Relaxed point defects in GaAlAs2 (P-4m2)

Each is one defect in a periodic cell, named by the atoms that it adds and removes. Nearby atoms may have rearranged, and its site needn't be the most stable one. Unless it was free, the lattice is the bulk crystal's, which may come from another functional.

One As vacancy (Al12As23Ga12, charge +3), relaxed in r2SCAN+rVV10:
47
Lattice="-4.0013 -8.0026 -5.6514 4.0013 -8.0026 5.6514 -8.0026 4.0013 5.6514" pbc="T T T"
Al -6.409 -6.006 -2.532
As -2.052 -12.007 -1.45
As -2.021 -8.053 -1.384
As -5.973 -8.046 -1.4
As -5.986 -3.966 -1.382
As -2.025 -3.947 -1.393
Ga -4.025 -11.952 0.009
Ga -8.006 -4.031 0.046
Ga -4.004 -7.975 0.052
Ga -4.001 -4.031 0.052
As -4.013 -9.989 1.421
As -7.986 -6.031 1.407
As -3.976 -6.004 1.445
As 0.002 -6 1.417
As -7.993 -1.987 1.376
As -4.016 -2.02 1.421
As -0.016 -2.014 1.449
As -0.014 -9.997 1.46
Al -6.03 -10.002 2.788
Al -2.045 -9.995 2.833
Al -9.979 -5.993 2.785
Al -5.987 -5.992 2.812
Al -1.977 -6 2.844
Al -5.998 -2.013 2.836
Al -2.04 -2.02 2.824
Al -9.598 -1.999 3.134
As -5.953 -12 4.202
As -5.958 -8.02 4.216
As -2 -8.006 4.229
As 1.943 -7.995 4.2
As -6.004 -4.014 4.228
As -1.992 -4 4.229
As -5.999 0.003 4.21
Ga -8.008 3.588 5.336
Ga -8.005 -7.602 5.353
Ga -3.997 -3.992 5.621
Ga -4.021 -0.018 5.645
Ga -0.029 -8.065 5.657
Ga -3.978 -7.962 5.656
Ga -7.975 -3.986 5.661
Ga -7.975 -0.017 5.651
As -3.983 -5.978 7.04
As 0.01 -6.009 6.99
As -4 -2.01 7.039
Al -5.965 -6.006 8.43
Al -1.988 -6.021 8.437
Al -5.978 -1.996 8.431

One As vacancy (Al12As23Ga12, charge -3), loosely relaxed in r2SCAN+rVV10:
47
Lattice="-4.0013 -8.0026 -5.6514 4.0013 -8.0026 5.6514 -8.0026 4.0013 5.6514" pbc="T T T"
Al -2.802 -6.202 -3.181
Al -5.442 -5.886 -2.888
Al -2.062 -10.049 -2.841
As -2.098 -4.102 -1.567
As -2.055 -7.985 -1.512
As -5.995 -7.949 -1.454
As -1.957 -12.012 -1.411
As -5.973 -3.96 -1.411
Ga -0.109 -4.006 -0.099
Ga -3.949 -12.029 0.002
Ga -3.995 -8.034 -0.025
Ga -0.061 -8.027 -0.034
Ga -7.995 -3.955 -0.034
Ga -3.976 -3.955 -0.004
Ga -11.679 -3.672 0.338
Ga -0.123 -12.41 0.371
As -0.041 -2.013 1.347
As -3.96 -10.001 1.432
As 0.062 -9.991 1.42
As -8.032 -5.997 1.384
As -4.015 -6.005 1.409
As -0.003 -6.004 1.377
As -4.049 -1.974 1.446
As -8.275 -2.006 1.452
Al -5.967 -9.991 2.836
Al -1.919 -9.956 2.841
Al -6.036 -6.056 2.832
Al -2 -5.997 2.815
Al -6.151 -2.005 2.774
Al -1.993 -1.976 2.833
Al 2.042 -9.95 2.891
Al 1.987 -6.009 2.851
As -5.959 -12.03 4.169
As -6.03 -4.008 4.204
As -1.99 -3.996 4.241
As -6.032 -0.01 4.196
As -6.105 -8.026 4.282
As -1.972 -7.968 4.273
As 2.196 -7.95 4.343
Ga -4.053 -8.034 5.638
Ga -4.012 -4.005 5.644
Ga -3.997 -0.012 5.613
Ga 0.11 -7.965 5.654
As -3.947 -6.011 7.066
As 0.262 -5.998 7.118
As -3.998 -2.002 7.067
Al -1.86 -6.01 8.421

One As vacancy (Al12As23Ga12, charge +1), relaxed in r2SCAN+rVV10:
47
Lattice="-4.0013 -8.0026 -5.6514 4.0013 -8.0026 5.6514 -8.0026 4.0013 5.6514" pbc="T T T"
Ga -3.981 -7.984 -5.556
Al -2.311 -6.063 -2.968
Al -5.725 -6.053 -2.904
As -2.057 -8.012 -1.452
As -5.946 -4.049 -1.45
As -2.062 -4.041 -1.479
As -2.014 -12.013 -1.406
As -5.969 -8.018 -1.437
Ga -4.006 -12.018 0.04
Ga -4.008 -8.027 0.021
Ga -7.975 -4.026 -0.03
Ga -3.997 -3.991 0.017
As -3.987 -10.015 1.437
As -8.008 -6.017 1.395
As -3.998 -6.012 1.417
As -0.009 -5.994 1.424
As -8.132 -2.032 1.415
As -4.05 -2.002 1.434
As -0.038 -2.03 1.431
As 0.026 -9.951 1.475
Al -6.006 -10.01 2.817
Al -10.008 -6.01 2.804
Al -6.009 -5.991 2.804
Al -2.012 -6.021 2.841
Al -6.083 -2.011 2.819
Al -1.999 -10.02 2.86
Al -2.04 -2.032 2.851
As -5.956 -8.007 4.23
As -6.006 -4.008 4.226
As -6.007 -0.006 4.216
As -6.013 -11.974 4.269
As -1.998 -8.018 4.256
As 2.026 -7.968 4.297
As -1.99 -4.028 4.251
Ga -7.978 -7.731 5.505
Ga -8.024 -3.954 5.592
Ga -3.997 -4.008 5.648
Ga -8.035 -0.029 5.58
Ga -3.995 0.002 5.621
Ga -3.98 -8.016 5.694
Ga -0.005 -8.001 5.679
As -3.989 -2 7.043
As -3.949 -5.996 7.075
As 0.13 -6.007 7.104
Al -5.929 -5.988 8.514
Al -1.942 -5.995 8.5
Al -5.979 -2.006 8.461

One As vacancy (Al12As23Ga12, charge -1), relaxed in r2SCAN+rVV10:
47
Lattice="-4.0013 -8.0026 -5.6514 4.0013 -8.0026 5.6514 -8.0026 4.0013 5.6514" pbc="T T T"
Al -2.06 -9.975 -2.853
Al -2.585 -5.986 -2.761
Al -5.432 -5.994 -2.728
As -2.003 -12.027 -1.502
As -5.977 -8 -1.365
As -2.035 -8.009 -1.418
As -2.05 -3.968 -1.384
As -5.994 -3.997 -1.344
Ga -3.922 -12.059 0.009
Ga -0.024 -8.114 -0.02
Ga -8.055 -3.957 0.014
Ga -0.038 -3.882 -0.008
Ga -3.984 -8.049 0.052
Ga -4.015 -3.923 0.08
As 0.043 -10.274 1.339
As -0.042 -6.009 1.344
As -3.909 -10.049 1.425
As -8.042 -5.989 1.404
As -4.004 -6.001 1.436
As -0.049 -1.739 1.353
As -8.312 -1.993 1.498
As -4.085 -1.949 1.511
Al 1.944 -6.013 2.747
Al -1.897 -10.053 2.848
Al -5.933 -10.011 2.762
Al -6.035 -6.012 2.81
Al -1.996 -6.02 2.838
Al -6.188 -1.985 2.841
Al -2.001 -1.964 2.853
As -5.999 -11.985 4.18
As -5.991 -8.033 4.184
As 1.984 -8.003 4.16
As -6.02 -4.014 4.221
As -1.948 -4.008 4.234
As -6.028 0.026 4.233
As -1.963 -8.028 4.256
Ga -8.017 -11.493 5.56
Ga -8 -8.55 5.567
Ga -4.013 -8.058 5.646
Ga -3.982 -4.004 5.621
Ga -4.009 0.006 5.644
Ga 0.051 -7.972 5.686
As -3.907 -6.019 7.036
As -3.992 -2.01 7.047
As 0.313 -6.004 7.152
Al -5.96 -6.039 8.43
Al -1.852 -5.999 8.442

One As vacancy (Al12As23Ga12, charge -2, atomic moments summing to 0.5 μB), loosely relaxed in r2SCAN+rVV10:
47
Lattice="-4.0013 -8.0026 -5.6514 4.0013 -8.0026 5.6514 -8.0026 4.0013 5.6514" pbc="T T T"
Al -2.942 -5.992 -3.269
Al -2.029 -10.047 -2.787
Al -5.574 -6.016 -2.702
As -2.11 -7.917 -1.577
As -2.121 -4.064 -1.561
As -6.032 -8.039 -1.357
As -6.011 -3.979 -1.36
As -1.864 -12.049 -1.346
Ga -0.096 -8.002 -0.091
Ga -0.117 -3.986 -0.1
Ga -3.898 -12.055 0.023
Ga -3.98 -8.036 -0.008
Ga -8.036 -3.934 0.007
Ga -3.988 -3.945 0.005
Ga -11.826 -3.72 0.198
As -3.931 -10.024 1.419
As 0.053 -10.013 1.384
As -8.044 -5.991 1.397
As -3.986 -5.994 1.4
As -0.001 -5.995 1.38
As -0.031 -1.993 1.402
As -8.317 -1.982 1.472
As -4.066 -1.981 1.467
Al -5.948 -10.002 2.798
Al -1.919 -10.015 2.843
Al -6.013 -5.996 2.78
Al -1.988 -6.017 2.825
Al 1.997 -6.015 2.85
Al -6.178 -1.994 2.785
Al -2.015 -2.008 2.857
As -5.978 -12.008 4.18
As -5.953 -7.988 4.172
As -6.029 -3.997 4.204
As -6.047 -0.001 4.21
As -1.934 -8.008 4.259
As 2.127 -7.977 4.317
As -1.95 -4.027 4.256
Ga -3.982 -8.051 5.638
Ga -3.995 -4.009 5.637
Ga 0.09 -7.978 5.685
Ga -4.045 -0.017 5.66
Ga -7.789 -8.303 5.849
As -3.937 -6.016 7.05
As -4 -2.019 7.076
As 0.254 -6.014 7.156
Al -1.88 -6.005 8.44
Al -5.955 -5.962 8.502

One As vacancy (Al12As23Ga12, charge -4, atomic moments summing to 0.4 μB), relaxed in r2SCAN+rVV10:
47
Lattice="-4.0013 -8.0026 -5.6514 4.0013 -8.0026 5.6514 -8.0026 4.0013 5.6514" pbc="T T T"
Ga -3.824 -7.571 -5.242
Al -2.762 -6.071 -3.24
Al -5.438 -5.941 -3.026
Al -2.038 -10.053 -2.802
As -5.997 -7.943 -1.481
As -2.039 -7.936 -1.543
As -2.048 -4.095 -1.545
As -5.982 -4.017 -1.455
As -1.911 -12.029 -1.364
Ga -3.987 -8.023 -0.061
Ga -3.941 -12.045 0.002
Ga -0.075 -8.038 -0.034
Ga -7.991 -3.957 -0.044
Ga -3.976 -3.956 -0.045
Ga -0.084 -3.978 -0.05
Ga -0.036 -12.506 0.474
As -3.976 -9.999 1.412
As 0.029 -10.021 1.403
As -8.019 -5.998 1.392
As -4.009 -5.997 1.391
As 0.006 -6.008 1.385
As -4.018 -1.982 1.426
As -0.006 -1.986 1.38
As -8.202 -2.013 1.457
Al -1.941 -9.985 2.832
Al -6.016 -6.061 2.829
Al -2 -6.003 2.807
Al -6.1 -1.999 2.769
Al -1.972 -1.986 2.829
Al -5.966 -10 2.852
Al 1.991 -9.959 2.884
Al 1.985 -6.005 2.863
As -6.019 -12.014 4.227
As -6.026 -4.008 4.204
As -1.992 -4.006 4.242
As -6.024 -0.004 4.205
As -6.089 -8.023 4.284
As -1.988 -7.983 4.254
As 2.151 -7.964 4.32
Ga -4.043 -8.046 5.644
Ga 0.08 -7.959 5.643
Ga -3.983 -0.009 5.612
Ga -4.017 -4.01 5.653
As -3.985 -6.016 7.075
As 0.183 -6.006 7.129
As -3.997 -2.003 7.074
Al -1.914 -5.981 8.448

One Ga vacancy (Al12As24Ga11, charge -3), relaxed in r2SCAN+rVV10:
47
Lattice="-4.0013 -8.0026 -5.6514 4.0013 -8.0026 5.6514 -8.0026 4.0013 5.6514" pbc="T T T"
Al -2.102 -10.038 -2.883
Al -5.896 -5.977 -2.885
Al -2.101 -5.964 -2.873
As -2.01 -8.003 -1.46
As -1.983 -12.016 -1.427
As -6 -8.002 -1.447
As -6.008 -4.002 -1.415
As -1.982 -3.989 -1.418
Ga -8.101 -3.999 -0.091
Ga -4.001 -8.009 -0.019
Ga -0.035 -8.005 -0.005
Ga -3.989 -3.975 -0.006
Ga -0.006 -12.084 0.085
Ga 0.002 -3.924 0.081
As 0.007 -14.181 1.287
As -0.002 -1.827 1.283
As -4.009 -10.009 1.411
As 0.012 -10.002 1.417
As -8.027 -5.992 1.403
As -4.008 -6.002 1.414
As 0.007 -6.007 1.417
As -8.024 -2.019 1.419
As -3.986 -1.979 1.42
Al -1.996 -10.004 2.821
Al -6.028 -6.015 2.819
Al -1.997 -6.014 2.828
Al -6.005 -1.985 2.811
Al -1.901 -2.019 2.77
Al -5.991 -10.102 2.882
Al 1.991 -9.906 2.895
Al 1.988 -6.104 2.894
As -6.02 -8.016 4.227
As -2.005 -8.008 4.244
As -6.013 -4 4.226
As -2.003 -4.004 4.233
As -6.013 0.009 4.226
As -6.207 -12.009 4.355
As 2.209 -8.005 4.376
Ga 0.097 -7.993 5.573
Ga -3.999 -0.005 5.641
Ga -4.022 -8.005 5.664
Ga -4.005 -4.005 5.67
Ga 0.023 -4.035 5.653
As -4.001 -6.005 7.09
As 0.015 -6.024 7.082
As -4.003 -2 7.085
Al -1.973 -5.911 8.527

One Ga vacancy (Al12As24Ga11, charge -2, atomic moments summing to 0.6 μB), loosely relaxed in r2SCAN+rVV10:
47
Lattice="-4.0013 -8.0026 -5.6514 4.0013 -8.0026 5.6514 -8.0026 4.0013 5.6514" pbc="T T T"
Al -2.064 -10.022 -2.87
Al -5.962 -6.006 -2.861
Al -2.036 -5.996 -2.858
As -2.003 -12.027 -1.445
As -6.015 -8.01 -1.42
As -2.003 -8.012 -1.434
As -5.999 -4.003 -1.424
As -2.003 -3.979 -1.435
Ga -8.093 -4.007 -0.101
Ga -0.004 -12.068 0
Ga -4.005 -8.008 -0.009
Ga -0.012 -8.007 -0.013
Ga -3.994 -3.98 -0.002
Ga -0.006 -3.929 0.024
As -0.006 -1.857 1.333
As 0.004 -14.107 1.356
As -4.009 -10.013 1.409
As 0.016 -10.018 1.418
As -8.016 -5.988 1.404
As -4.007 -6.002 1.413
As 0.007 -5.998 1.411
As -8.001 -2.018 1.404
As -3.994 -1.978 1.415
Al -1.999 -10.009 2.81
Al -6.021 -6.009 2.814
Al -1.998 -6.011 2.819
Al -6.001 -1.984 2.812
Al -1.939 -2.01 2.791
Al -5.989 -10.113 2.875
Al 2 -9.894 2.882
Al 1.99 -6.115 2.877
As -6 -8.021 4.214
As -2.002 -8.01 4.232
As -6.002 -3.999 4.223
As -1.996 -4.01 4.23
As -6.009 0.02 4.226
As -6.224 -11.996 4.392
As 2.211 -7.998 4.401
Ga 0.083 -7.998 5.568
Ga -4.008 -8 5.659
Ga -3.997 -4.004 5.661
Ga 0.02 -4.03 5.652
Ga -4.014 -0.01 5.663
As -3.998 -6 7.089
As -0.011 -6.023 7.077
As -4.001 -2.011 7.088
Al -1.987 -5.896 8.534

One Al vacancy (Al11As24Ga12, charge -3), relaxed in r2SCAN+rVV10:
47
Lattice="-4.0013 -8.0026 -5.6514 4.0013 -8.0026 5.6514 -8.0026 4.0013 5.6514" pbc="T T T"
Ga -4.017 -7.902 -5.561
Al -5.919 -5.99 -2.887
Al -1.999 -9.939 -2.75
As -2.005 -7.814 -1.586
As -2 -4.179 -1.579
As -1.994 -12.009 -1.417
As -5.998 -7.986 -1.422
As -6.004 -4.009 -1.414
Ga -3.902 -8.013 -0.077
Ga -0.109 -8.033 -0.076
Ga -3.906 -3.975 -0.085
Ga -0.105 -3.958 -0.068
Ga -8.006 -7.986 -0.006
Ga -0.015 -12.101 0.091
Ga -7.976 -3.903 0.074
As -4.005 -9.994 1.414
As 0.012 -10 1.416
As -8.01 -5.994 1.423
As -3.999 -5.999 1.383
As -0.014 -5.998 1.37
As -4.009 -2.003 1.412
As 0.012 -1.996 1.425
As 0.212 -14.003 1.588
As -8.208 -2.003 1.577
Al -1.986 -10.017 2.827
Al -5.991 -6.013 2.819
Al -2.003 -6.006 2.8
Al 1.965 -5.998 2.81
Al -6.079 -1.995 2.75
Al -1.998 -1.979 2.818
Al 1.996 -10.06 2.901
Al -5.999 -10.002 2.852
As -2.014 -7.999 4.232
As 2.012 -7.989 4.231
As -6.022 -3.993 4.213
As -2.013 -4.001 4.227
As -6.015 -0.008 4.227
As -6.003 -11.998 4.266
As -6.004 -8 4.257
Ga 0.004 -8 5.645
Ga -3.992 -8.105 5.728
Ga -4.03 -4.012 5.651
Ga 0.001 -4.003 5.652
As -4.012 -6.009 7.073
As 0.001 -6 7.082
As -4.004 -2 7.073
Al -2.012 -5.988 8.498

One Al vacancy (Al11As24Ga12, charge -2, atomic moments summing to 0.6 μB), loosely relaxed in r2SCAN+rVV10:
47
Lattice="-4.0013 -8.0026 -5.6514 4.0013 -8.0026 5.6514 -8.0026 4.0013 5.6514" pbc="T T T"
Al -5.932 -5.991 -2.894
Al -2.002 -9.925 -2.797
As -2.008 -7.803 -1.542
As -2.001 -4.158 -1.519
As -1.996 -11.991 -1.42
As -6.005 -7.983 -1.428
As -6.011 -4.009 -1.413
Ga -3.933 -8.005 -0.061
Ga -0.078 -8.012 -0.062
Ga -3.945 -4.003 -0.054
Ga -8.004 -7.988 -0.009
Ga -0.058 -3.994 -0.048
Ga -0.005 -15.898 0.069
Ga -0.014 -12.109 0.071
Ga -7.981 -3.895 0.072
As -3.999 -10 1.407
As -0.003 -10.01 1.399
As -8.006 -5.986 1.421
As -4.014 -6.009 1.408
As -0.007 -6.005 1.401
As -4.004 -1.997 1.403
As -0.002 -1.986 1.411
As 0.208 -13.999 1.599
As -8.223 -1.995 1.597
Al -6.077 -2.002 2.739
Al 1.999 -10.065 2.834
Al -5.994 -9.997 2.842
Al -1.988 -10.017 2.823
Al -6.004 -6.015 2.838
Al -2.011 -6.007 2.812
Al 1.984 -5.998 2.81
Al -2.003 -1.984 2.818
As -2.014 -8.006 4.23
As 2.016 -8.012 4.231
As -6.017 -3.988 4.217
As -2.015 -4 4.226
As -6.003 -0.011 4.221
As -5.995 -11.994 4.262
As -6 -8.009 4.263
Ga 0.002 -7.998 5.633
Ga -4.026 -4.004 5.646
Ga -0.003 -4.003 5.642
Ga -3.987 -8.108 5.723
As -3.998 -6.01 7.064
As -0.001 -6 7.074
As -3.999 -1.997 7.071
Al -2.006 -5.988 8.494

One interstitial As atom (Al12As25Ga12, charge +1), loosely relaxed in r2SCAN+rVV10:
49
Lattice="-4.0013 -8.0026 -5.6514 4.0013 -8.0026 5.6514 -8.0026 4.0013 5.6514" pbc="T T T"
Al -2.026 -6.014 -2.779
Al -6.138 -5.844 -2.707
As -2.023 -8.026 -1.406
As -5.999 -7.938 -1.425
As -1.989 -4.002 -1.393
As -2.023 -12.009 -1.313
As -6.013 -3.878 -1.326
Ga -0.022 -11.856 0.009
Ga -7.98 -8.008 0.008
Ga -4.023 -7.985 0.019
Ga -3.984 -3.978 0.017
Ga -7.935 -3.973 0.107
As -1.181 0.374 0.792
As -4.048 -9.98 1.43
As -0.019 -6.132 1.449
As -7.979 -6.016 1.436
As -4.004 -5.976 1.404
As -4.013 -1.962 1.372
As 0.005 -9.952 1.504
As -8.047 -1.975 1.469
As -0.104 -13.63 1.606
As 0.139 -2.507 1.551
Al -1.969 -1.861 2.712
Al -6.053 -9.96 2.844
Al -2.055 -9.946 2.843
Al -5.978 -5.999 2.832
Al -2.036 -5.938 2.834
Al -5.988 -2.026 2.809
Al 2.044 -9.988 2.887
Al -9.91 -6.069 2.919
As -5.774 -12.054 4.117
As -2.166 -7.942 4.214
As 1.825 -7.891 4.204
As -6.01 -4.009 4.23
As -2.033 -3.894 4.176
As -5.965 -0.045 4.217
As -6.052 -7.985 4.259
Ga -0.199 -7.977 5.597
Ga -4.001 -3.986 5.631
Ga -7.963 -0.28 5.581
Ga -4.088 -7.99 5.696
Ga -7.996 -4.057 5.652
Ga -0.091 -3.958 5.658
Ga -7.344 3.234 5.676
As -0.036 -5.983 7.025
As -4.018 -5.972 7.075
As -4.02 -1.999 7.069
Al -1.992 -6.076 8.422
Al -6.008 -1.899 8.46

One interstitial As atom (Al12As25Ga12, charge +3), relaxed in r2SCAN+rVV10:
49
Lattice="-4.0013 -8.0026 -5.6514 4.0013 -8.0026 5.6514 -8.0026 4.0013 5.6514" pbc="T T T"
Al -6.008 -6.064 -2.817
Al -1.988 -10.184 -2.683
Al -2.003 -5.86 -2.679
As -5.817 -4 -1.528
As -6.028 -8.005 -1.38
As -2.011 -8.033 -1.403
As -2.01 -12.14 -1.334
As -1.991 -3.889 -1.344
Ga -7.762 -3.978 -0.163
Ga -4.06 -8.013 0.034
Ga -3.97 -3.987 0.069
As 0.026 -14.021 1.417
As -3.99 -10.028 1.412
As -0.001 -10.002 1.374
As -8.01 -6.003 1.399
As -4 -6.007 1.412
As -0.04 -6.011 1.401
As -9.988 -4.019 1.374
As -8.026 -1.971 1.414
As -3.999 -1.99 1.439
As 0.023 -2.018 1.443
Al -1.981 -9.963 2.788
Al -5.997 -9.933 2.804
Al -5.98 -5.954 2.835
Al -2.016 -6.012 2.842
Al -5.987 -2.027 2.842
Al -2.02 -1.985 2.874
As -5.966 -11.98 4.221
As -6.012 -7.966 4.207
As -2.016 -8.015 4.243
As 1.841 -8.012 4.151
As -5.968 -3.992 4.24
As -1.981 -4.009 4.223
As -6.023 -0.018 4.216
Ga 3.797 -8.013 5.497
Ga -7.965 -7.99 5.634
Ga -4.027 -7.94 5.61
Ga -7.944 -4 5.634
Ga -3.967 -3.991 5.647
Ga -7.963 -0.031 5.649
Ga -4.051 -0.049 5.624
Ga -0.066 -8.005 5.696
Ga -0.034 -4.03 5.682
As -3.983 -5.984 7.071
As 0.003 -6.012 7.093
As -4.004 -2.006 7.077
Al -6.008 -6.002 8.42
Al -6.028 -2.015 8.426
Al -1.994 -6.038 8.484

One interstitial As atom (Al12As25Ga12, charge -1), loosely relaxed in r2SCAN+rVV10:
49
Lattice="-4.0013 -8.0026 -5.6514 4.0013 -8.0026 5.6514 -8.0026 4.0013 5.6514" pbc="T T T"
As -3.966 -8.703 -3.828
Al -2.054 -9.946 -2.842
Al -5.946 -6.006 -2.82
As -2.044 -4.039 -1.508
As -1.929 -11.913 -1.35
As -1.915 -7.984 -1.356
As -5.973 -3.983 -1.421
As -6.033 -7.98 -1.349
Ga -3.969 -11.958 0.014
Ga -3.961 -7.938 -0.005
Ga -7.976 -3.977 -0.005
Ga -3.965 -3.984 0.001
Ga -7.997 -7.952 0.076
As 0.022 -13.835 1.361
As -3.968 -9.934 1.413
As -0.006 -6.09 1.398
As -3.988 -5.956 1.435
As -8.038 -5.941 1.445
As -7.968 -1.986 1.412
As -3.917 -1.982 1.391
As 0.036 -9.957 1.464
As 0.018 -3.209 1.829
Al -1.986 -9.961 2.847
Al -5.968 -9.915 2.793
Al -5.999 -5.945 2.826
Al 1.956 -5.868 2.835
Al -10.008 -2.066 2.779
Al -5.924 -2 2.794
Al -1.923 -1.97 2.819
Al -1.979 -5.924 2.853
As -5.923 -11.939 4.137
As -1.976 -7.953 4.249
As -5.979 -7.94 4.235
As 1.958 -7.924 4.154
As -5.92 0.007 4.174
As -5.968 -3.968 4.256
As -2.039 -3.949 4.327
Ga -7.992 -11.717 5.371
Ga -8.006 -0.222 5.389
Ga -3.981 -7.977 5.656
Ga 0.036 -7.964 5.669
Ga -7.961 -7.861 5.678
Ga -7.959 -4.04 5.683
Ga -4.001 -3.977 5.739
As -3.994 -6 7.105
As 0.048 -5.966 7.072
As -4.026 -1.953 7.124
Al -5.976 -5.983 8.499
Al -1.962 -5.98 8.452

One interstitial As atom (Al12As25Ga12, charge -3), loosely relaxed in r2SCAN+rVV10:
49
Lattice="-4.0013 -8.0026 -5.6514 4.0013 -8.0026 5.6514 -8.0026 4.0013 5.6514" pbc="T T T"
Ga -4.029 -8.033 -5.537
As -4.092 -7.991 -3.088
Al -2.278 -6.177 -2.993
Al -2.333 -9.808 -2.908
Al -5.776 -6.119 -2.887
As -2.053 -4.174 -1.593
As -2.072 -11.822 -1.517
As -5.949 -4.073 -1.448
As -6.245 -7.995 -1.172
As -1.812 -7.973 -1.236
Ga -3.952 -12.02 0.049
Ga -4.006 -7.982 -0.021
Ga -7.957 -4.041 -0.013
Ga -3.927 -3.987 -0.043
Ga 0.115 -7.992 0.163
Ga -8.154 -7.988 0.251
As -0.045 -13.582 0.987
As -0.081 -2.451 1.052
As -3.986 -5.949 1.413
As -8.054 -2.051 1.439
As -3.928 -2.038 1.44
As -3.989 -10.004 1.454
As 0.072 -9.958 1.488
As 0.045 -6.049 1.521
As -8.144 -5.925 1.545
Al -1.969 -10.033 2.849
Al -6.002 -5.915 2.78
Al -5.967 -2.049 2.79
Al -1.809 -1.879 2.791
Al -5.986 -10.006 2.888
Al -2 -5.968 2.863
Al 1.995 -5.975 2.976
As -5.929 -7.904 4.149
As -1.94 -3.932 4.24
As -5.969 -0.093 4.216
As -6.014 -12.019 4.285
As -2 -8.008 4.264
As 1.994 -8.035 4.294
As -5.954 -3.991 4.284
Ga -8.01 -7.624 5.404
Ga -8.063 -0.381 5.425
Ga -4.006 -8.028 5.692
Ga 0.002 -8.028 5.714
Ga -3.935 -3.973 5.675
As -3.948 -6.001 7.095
As 0.076 -6.027 7.128
As -4.04 -2.043 7.208
Al -5.944 -6.044 8.535
Al -1.946 -6.031 8.533

One interstitial As atom (Al12As25Ga12, charge +2, atomic moments summing to 0.6 μB), loosely relaxed in r2SCAN+rVV10:
49
Lattice="-4.0013 -8.0026 -5.6514 4.0013 -8.0026 5.6514 -8.0026 4.0013 5.6514" pbc="T T T"
Al -1.996 -6.044 -2.763
Al -6.126 -5.817 -2.648
As -2.027 -11.995 -1.376
As -5.992 -7.95 -1.409
As -1.997 -8.034 -1.389
As -2.009 -4.039 -1.377
As -6.011 -3.851 -1.305
Ga -0.024 -11.88 -0.029
Ga -7.999 -8.001 0.005
Ga -3.995 -7.984 0.015
Ga -3.988 -3.998 0.047
Ga -7.965 -3.973 0.11
As -1.428 0.359 1.026
As -4.01 -9.981 1.411
As -7.98 -6.012 1.424
As -4.003 -5.994 1.421
As -4.004 -1.984 1.409
As 0.014 -9.972 1.482
As 0.009 -6.092 1.467
As 0.073 -2.297 1.466
As -8.037 -1.973 1.463
As -0.078 -13.703 1.59
Al -6.014 -9.94 2.798
Al -2.029 -9.95 2.829
Al -5.987 -5.998 2.837
Al -2.02 -5.949 2.828
Al -6 -2.02 2.828
Al -2.007 -1.945 2.815
Al -9.933 -6.022 2.868
As -5.781 -12.02 4.094
As -6.029 -7.993 4.248
As 1.974 -7.969 4.216
As -2.114 -7.95 4.205
As -5.998 -4.008 4.236
As -2.017 -3.952 4.221
As -5.98 -0.028 4.226
Ga -7.616 3.398 5.399
Ga -0.169 -8.012 5.618
Ga -4.007 -3.991 5.645
Ga -7.973 -0.209 5.607
Ga -4.06 -7.999 5.683
Ga -7.974 -4.034 5.664
Ga -0.045 -3.961 5.652
As -0.007 -5.978 7.037
As -4.006 -5.987 7.066
As -3.998 -1.997 7.057
Al -1.993 -6.077 8.426
Al -5.961 -6.078 8.506
Al -5.967 -1.929 8.472

One interstitial Ga atom (Al12As24Ga13, charge +3), relaxed in r2SCAN+rVV10:
49
Lattice="-4.0013 -8.0026 -5.6514 4.0013 -8.0026 5.6514 -8.0026 4.0013 5.6514" pbc="T T T"
Ga -3.993 -8.007 -2.85
Al -6.07 -5.922 -2.836
As -2.003 -12.038 -1.428
As -6.012 -8.001 -1.413
As -1.95 -8.004 -1.414
As -5.982 -3.977 -1.416
As -2.012 -3.973 -1.422
Ga -3.993 -12.006 -0.004
Ga -7.985 -3.989 -0.027
Ga -4.003 -3.996 0.003
Ga -3.981 -8.003 0.12
As 0.014 -13.984 1.388
As -3.976 -10.036 1.416
As 0.014 -10.023 1.434
As -7.942 -5.983 1.384
As -3.971 -5.972 1.418
As 0.018 -6.003 1.421
As -7.956 -2 1.375
As -4.001 -1.986 1.374
As 0.027 -2.026 1.386
Al -5.979 -10.002 2.807
Al -1.992 -9.991 2.832
Al -9.897 -6.07 2.813
Al -5.967 -6.022 2.822
Al -1.984 -6.013 2.829
Al -2.064 -2.079 2.813
Al -5.981 -2.01 2.8
Al -9.899 -1.932 2.803
As -5.953 -12.003 4.194
As -5.946 -8.02 4.215
As -1.978 -8.001 4.217
As 1.986 -8.007 4.196
As -5.964 -4.008 4.193
As -1.975 -4.025 4.233
As -5.975 0.014 4.179
Ga -7.965 -7.863 5.52
Ga -7.982 -0.146 5.527
Ga -3.956 -7.995 5.642
Ga 0.008 -7.996 5.624
Ga -3.978 -4.024 5.628
Ga -7.825 -4.018 5.735
Ga -4.135 -0.015 5.749
As -3.981 -6.006 7.038
As -0.003 -6.009 7.028
As -3.966 -2.035 7.047
Al -5.951 -5.997 8.45
Al -1.992 -5.98 8.434
Al -5.958 -2.013 8.453
Ga -3.981 -4.002 11.15
